Relaxed crystal structures

Zr2SnSi3 (Pmmn), relaxed in r2SCAN:
{"group": "Pmmn", "origin": 2, "cell": {"a": 3.797, "b": 3.801, "c": 15.424}, "sites": [["Zr", "2a", 0.25, 0.25, 0.1356], ["Zr", "2b", 0.25, 0.75, 0.3635], ["Sn", "2a", 0.25, 0.25, 0.801], ["Si", "2a", 0.25, 0.25, 0.5002], ["Si", "2b", 0.25, 0.75, -0.0001], ["Si", "2b", 0.25, 0.75, 0.6801]]}

Zr2GeSi3 (Pmmn), relaxed in r2SCAN:
{"group": "Pmmn", "origin": 2, "cell": {"a": 3.714, "b": 3.692, "c": 14.984}, "sites": [["Zr", "2a", 0.25, 0.25, 0.1424], ["Zr", "2b", 0.25, 0.75, 0.3577], ["Ge", "2a", 0.25, 0.25, 0.8029], ["Si", "2a", 0.25, 0.25, 0.5001], ["Si", "2b", 0.25, 0.75, -0.0002], ["Si", "2b", 0.25, 0.75, 0.6931]]}

Ti2SnSi3 (Pmmn), relaxed in r2SCAN:
{"group": "Pmmn", "origin": 2, "cell": {"a": 3.625, "b": 3.682, "c": 14.497}, "sites": [["Ti", "2a", 0.25, 0.25, 0.1353], ["Ti", "2b", 0.25, 0.75, 0.3644], ["Sn", "2a", 0.25, 0.25, 0.8038], ["Si", "2a", 0.25, 0.25, 0.4999], ["Si", "2b", 0.25, 0.75, -0.0001], ["Si", "2b", 0.25, 0.75, 0.6713]]}

Ti2PbSi3 (Pmmn), relaxed in r2SCAN:
{"group": "Pmmn", "origin": 2, "cell": {"a": 3.599, "b": 3.649, "c": 15.489}, "sites": [["Ti", "2a", 0.25, 0.25, 0.1247], ["Ti", "2b", 0.25, 0.75, 0.3727], ["Pb", "2a", 0.25, 0.25, 0.7951], ["Si", "2a", 0.25, 0.25, 0.5], ["Si", "2b", 0.25, 0.75, 0.0002], ["Si", "2b", 0.25, 0.75, 0.659]]}

Zr2PbSi3 (Pmmn), relaxed in r2SCAN:
{"group": "Pmmn", "origin": 2, "cell": {"a": 3.808, "b": 3.807, "c": 15.857}, "sites": [["Zr", "2a", 0.25, 0.25, 0.1304], ["Zr", "2b", 0.25, 0.75, 0.3674], ["Pb", "2a", 0.25, 0.25, 0.798], ["Si", "2a", 0.25, 0.25, 0.5002], ["Si", "2b", 0.25, 0.75, -0.0001], ["Si", "2b", 0.25, 0.75, 0.6719]]}
